Relaxed structures: R-3m Sb2Te3(0001) on Fdd2 PtF4(100)

7 cells of Sb2Te3(0001) on 4 of PtF4(100), with [5-4-10] along [001]; the film is strained by −2.2% and −2.3% in the plane and +2.4% along its normal. The learned potential PET-MAD placed the film on the substrate, for up to three pairs of terminations. DFT then relaxed up to 6 Å on each side of the interface, with the rest of the substrate held and the rest of the film rigid, and the same atoms of each slab alone.

The strained slab of R-3m Sb2Te3(0001) alone (42 Sb and 63 Te atoms), relaxed in r2SCAN+rVV10:
105
Lattice="11.0672 0 0 5.5336 9.5955 0 0 0 43.2" pbc="T T F"
Te 7.773 0.375 7.225
Te 11.722 1.746 7.222
Te 4.61 3.116 7.226
Te 8.56 4.486 7.228
Te 12.513 5.857 7.226
Te 5.397 7.226 7.226
Te 9.349 8.599 7.223
Sb 3.03 1.292 8.959
Sb 6.984 2.66 8.961
Sb 10.937 4.032 8.96
Sb 3.821 5.403 8.96
Sb 7.773 6.776 8.959
Sb 11.726 8.148 8.958
Sb 15.681 9.516 8.959
Te 5.4 0.831 10.98
Te 9.354 2.202 10.979
Te 2.241 3.573 10.979
Te 6.192 4.946 10.978
Te 10.144 6.315 10.977
Te 14.098 7.686 10.979
Te 6.983 9.057 10.978
Sb 7.775 0.372 12.993
Sb 11.727 1.743 12.993
Sb 4.612 3.114 12.993
Sb 8.565 4.485 12.993
Sb 12.518 5.855 12.993
Sb 5.403 7.226 12.993
Sb 9.356 8.597 12.993
Te 3.031 1.286 14.736
Te 6.984 2.657 14.736
Te 10.937 4.028 14.736
Te 3.822 5.399 14.736
Te 7.775 6.769 14.736
Te 11.727 8.14 14.736
Te 15.68 9.511 14.736
Te 5.403 0.829 17.838
Te 9.356 2.2 17.838
Te 2.241 3.571 17.838
Te 6.194 4.942 17.838
Te 10.146 6.312 17.838
Te 14.099 7.683 17.838
Te 6.984 9.054 17.838
Sb 7.775 0.372 19.58
Sb 11.727 1.743 19.58
Sb 4.612 3.114 19.58
Sb 8.565 4.485 19.58
Sb 12.518 5.855 19.58
Sb 5.403 7.226 19.58
Sb 9.356 8.597 19.58
Te 3.031 1.286 21.602
Te 6.984 2.657 21.602
Te 10.937 4.028 21.602
Te 3.822 5.399 21.602
Te 7.775 6.769 21.602
Te 11.727 8.14 21.602
Te 15.68 9.511 21.602
Sb 5.403 0.829 23.623
Sb 9.356 2.2 23.623
Sb 2.241 3.571 23.623
Sb 6.194 4.942 23.623
Sb 10.146 6.312 23.623
Sb 14.099 7.683 23.623
Sb 6.984 9.054 23.623
Te 7.775 0.372 25.365
Te 11.727 1.743 25.365
Te 4.612 3.114 25.365
Te 8.565 4.485 25.365
Te 12.518 5.855 25.365
Te 5.403 7.226 25.365
Te 9.356 8.597 25.365
Te 3.031 1.286 28.467
Te 6.984 2.657 28.467
Te 10.937 4.028 28.467
Te 3.822 5.399 28.467
Te 7.775 6.769 28.467
Te 11.727 8.14 28.467
Te 15.68 9.511 28.467
Sb 5.403 0.829 30.21
Sb 9.356 2.2 30.21
Sb 2.241 3.571 30.21
Sb 6.194 4.942 30.21
Sb 10.146 6.312 30.21
Sb 14.099 7.683 30.21
Sb 6.984 9.054 30.21
Te 7.776 0.374 32.226
Te 11.729 1.744 32.226
Te 4.614 3.115 32.226
Te 8.567 4.486 32.226
Te 12.52 5.857 32.226
Te 5.405 7.228 32.226
Te 9.357 8.598 32.226
Sb 3.039 1.286 34.244
Sb 6.992 2.657 34.244
Sb 10.944 4.028 34.244
Sb 3.83 5.399 34.244
Sb 7.782 6.77 34.244
Sb 11.735 8.14 34.244
Sb 15.688 9.511 34.244
Te 5.411 0.829 35.978
Te 9.363 2.2 35.978
Te 2.248 3.57 35.978
Te 6.201 4.941 35.978
Te 10.154 6.312 35.978
Te 14.106 7.683 35.978
Te 6.992 9.054 35.978
